Relaxed surfaces of AuCd3 (P63cm)

Miller indices refer to the conventional cell with roughly a = 8.1 Å, c = 8.5 Å. A slab's termination, or an adsorbate's site, needn't be the most stable one. Unless it was free, the lattice is the bulk crystal's, which may come from another functional.

A (11-22) slab (18 Au and 54 Cd atoms), relaxed in RPBE with the first 24 atoms held:
72
Lattice="12.1824 0 0 0 14.6588 0 0 0 22.7928" pbc="T T F"
Cd 6.632 7.329 10.234
Au 4.364 0 10.404
Au 4.329 4.915 10.44
Au 4.329 9.743 10.44
Cd 6.298 2.721 10.58
Cd 6.298 11.938 10.58
Cd 3.094 2.443 11.184
Cd 9.185 4.886 11.184
Cd 9.185 9.773 11.184
Cd 3.094 12.216 11.184
Cd 1.427 5.207 11.278
Cd 1.427 9.451 11.278
Cd 11.632 2.721 11.364
Cd 11.632 11.938 11.364
Cd 1.04 0 11.678
Cd 11.297 7.329 11.71
Cd 9.917 0 11.892
Cd 3.826 7.329 11.892
Cd 6.667 0 12.159
Au 8.484 2.414 12.445
Au 8.484 12.245 12.445
Au 8.449 7.329 12.481
Cd 6.28 5.207 12.559
Cd 6.28 9.451 12.559
Au 7.267 7.329 7.505
Cd 5.658 0 7.749
Cd 8.714 4.831 7.718
Cd 5.646 4.975 7.723
Cd 5.646 9.684 7.723
Cd 8.714 9.828 7.718
Au 7.066 2.466 7.789
Au 7.066 12.193 7.789
Cd 8.663 0 7.9
Cd 4.017 2.434 8.044
Cd 4.017 12.225 8.044
Cd 2.233 4.799 8.227
Cd 2.233 9.86 8.227
Cd 0.488 2.431 8.262
Cd 0.488 12.228 8.262
Cd 3.903 7.329 8.536
Cd 2.128 0 8.572
Cd 0.753 7.329 8.617
Cd 9.934 7.329 8.698
Cd 9.589 2.415 9.225
Cd 9.589 12.244 9.225
Au 11.363 0 9.305
Au 11.418 4.891 9.299
Au 11.418 9.768 9.299
Cd 3.442 0 13.336
Au 1.375 7.329 13.516
Au 1.431 2.44 13.585
Au 1.431 12.218 13.585
Cd 2.912 4.929 14.154
Cd 2.912 9.73 14.154
Cd 12.047 4.887 14.26
Cd 12.047 9.772 14.26
Cd 10.691 2.25 14.412
Cd 10.691 12.409 14.412
Cd 8.863 4.825 14.486
Cd 8.863 9.833 14.486
Cd 10.483 7.329 14.802
Cd 0.427 0 14.869
Au 5.764 0 14.986
Cd 8.769 0 14.97
Cd 4.093 2.385 14.976
Cd 4.093 12.274 14.976
Cd 7.131 2.489 15.089
Cd 7.131 12.17 15.089
Au 5.63 4.884 15.288
Cd 4.157 7.329 15.335
Cd 7.217 7.329 15.265
Au 5.63 9.775 15.288

A (11-22) slab (18 Au and 54 Cd atoms), relaxed in RPBE with the first 43 atoms held:
72
Lattice="12.1824 0 0 0 14.6588 0 0 0 22.7928" pbc="T T F"
Au 7.267 7.329 6.255
Cd 5.658 0 6.499
Au 7.066 2.466 6.539
Cd 8.714 4.831 6.468
Cd 5.646 4.975 6.473
Cd 5.646 9.684 6.473
Cd 8.714 9.828 6.468
Au 7.066 12.193 6.539
Cd 8.663 0 6.65
Cd 4.017 2.434 6.794
Cd 4.017 12.225 6.794
Cd 0.488 2.431 7.012
Cd 2.233 4.799 6.977
Cd 2.233 9.86 6.977
Cd 0.488 12.228 7.012
Cd 2.128 0 7.322
Cd 3.903 7.329 7.286
Cd 0.753 7.329 7.367
Cd 9.934 7.329 7.448
Cd 9.589 2.415 7.975
Au 11.418 4.891 8.049
Au 11.418 9.768 8.049
Cd 9.589 12.244 7.975
Au 11.363 0 8.055
Cd 6.632 7.329 8.984
Au 4.364 0 9.154
Au 4.329 4.915 9.19
Au 4.329 9.743 9.19
Cd 6.298 2.721 9.33
Cd 6.298 11.938 9.33
Cd 3.094 2.443 9.934
Cd 9.185 4.886 9.934
Cd 9.185 9.773 9.934
Cd 3.094 12.216 9.934
Cd 1.427 5.207 10.028
Cd 1.427 9.451 10.028
Cd 11.632 2.721 10.114
Cd 11.632 11.938 10.114
Cd 1.04 0 10.428
Cd 11.297 7.329 10.46
Cd 9.917 0 10.642
Cd 3.826 7.329 10.642
Cd 6.667 0 10.909
Au 8.519 2.384 11.005
Au 8.519 12.275 11.005
Cd 6.352 5.183 11.177
Au 8.484 7.329 11.186
Cd 6.352 9.476 11.177
Cd 3.409 0 12.123
Au 1.426 2.427 12.336
Au 1.375 7.329 12.272
Au 1.426 12.231 12.336
Cd 2.921 4.922 12.899
Cd 2.921 9.737 12.899
Cd 12.06 4.871 13.017
Cd 12.06 9.788 13.017
Cd 10.614 2.29 13.132
Cd 10.614 12.368 13.132
Cd 8.867 4.861 13.269
Cd 8.867 9.798 13.269
Cd 10.525 7.329 13.549
Cd 0.309 0 13.57
Au 5.793 0 13.705
Cd 4.143 2.396 13.673
Cd 7.192 2.472 13.667
Cd 7.192 12.187 13.667
Cd 4.143 12.263 13.673
Cd 8.831 0 13.895
Au 5.688 4.88 13.914
Au 5.688 9.779 13.914
Cd 4.198 7.329 14.017
Cd 7.238 7.329 13.975

A (11-22) slab with H added as an adsorbate (18 Au, 54 Cd and 1 H atoms), relaxed in RPBE with the first 43 atoms held:
73
Lattice="12.1824 0 0 0 14.6588 0 0 0 22.7928" pbc="T T F"
Au 7.267 7.329 6.255
Cd 5.658 0 6.499
Au 7.066 2.466 6.539
Cd 8.714 4.831 6.468
Cd 5.646 4.975 6.473
Cd 5.646 9.684 6.473
Cd 8.714 9.828 6.468
Au 7.066 12.193 6.539
Cd 8.663 0 6.65
Cd 4.017 2.434 6.794
Cd 4.017 12.225 6.794
Cd 0.488 2.431 7.012
Cd 2.233 4.799 6.977
Cd 2.233 9.86 6.977
Cd 0.488 12.228 7.012
Cd 2.128 0 7.322
Cd 3.903 7.329 7.286
Cd 0.753 7.329 7.367
Cd 9.934 7.329 7.448
Cd 9.589 2.415 7.975
Au 11.418 4.891 8.049
Au 11.418 9.768 8.049
Cd 9.589 12.244 7.975
Au 11.363 0 8.055
Cd 6.632 7.329 8.984
Au 4.364 0 9.154
Au 4.329 4.915 9.19
Au 4.329 9.743 9.19
Cd 6.298 2.721 9.33
Cd 6.298 11.938 9.33
Cd 3.094 2.443 9.934
Cd 9.185 4.886 9.934
Cd 9.185 9.773 9.934
Cd 3.094 12.216 9.934
Cd 1.427 5.207 10.028
Cd 1.427 9.451 10.028
Cd 11.632 2.721 10.114
Cd 11.632 11.938 10.114
Cd 1.04 0 10.428
Cd 11.297 7.329 10.46
Cd 9.917 0 10.642
Cd 3.826 7.329 10.642
Cd 6.667 0 10.909
Au 8.529 2.401 11.044
Au 8.535 12.265 11.019
Au 8.479 7.309 11.196
Cd 6.347 9.455 11.182
Cd 6.164 5.117 11.462
Cd 3.426 0.037 12.114
Au 1.442 2.443 12.348
Au 1.386 7.344 12.305
Au 1.431 12.256 12.341
Cd 3.056 4.912 12.683
Cd 2.965 9.775 12.777
Cd 10.681 2.306 13.13
Cd 12.179 4.877 13.129
Cd 12.109 9.832 13.083
Cd 10.644 12.412 13.137
Cd 8.934 4.881 13.154
Cd 8.889 9.793 13.271
Cd 10.609 7.342 13.522
Cd 0.383 0.013 13.597
Au 5.82 0.032 13.702
Cd 7.159 2.561 13.678
Cd 7.216 12.198 13.675
Cd 4.131 12.291 13.676
Cd 8.817 0.061 13.839
Cd 4.079 2.403 13.783
Cd 7.199 7.302 13.925
Au 5.692 9.786 13.909
Cd 4.085 7.357 14.047
Au 5.603 4.894 14.254
H 5.564 4.805 15.894
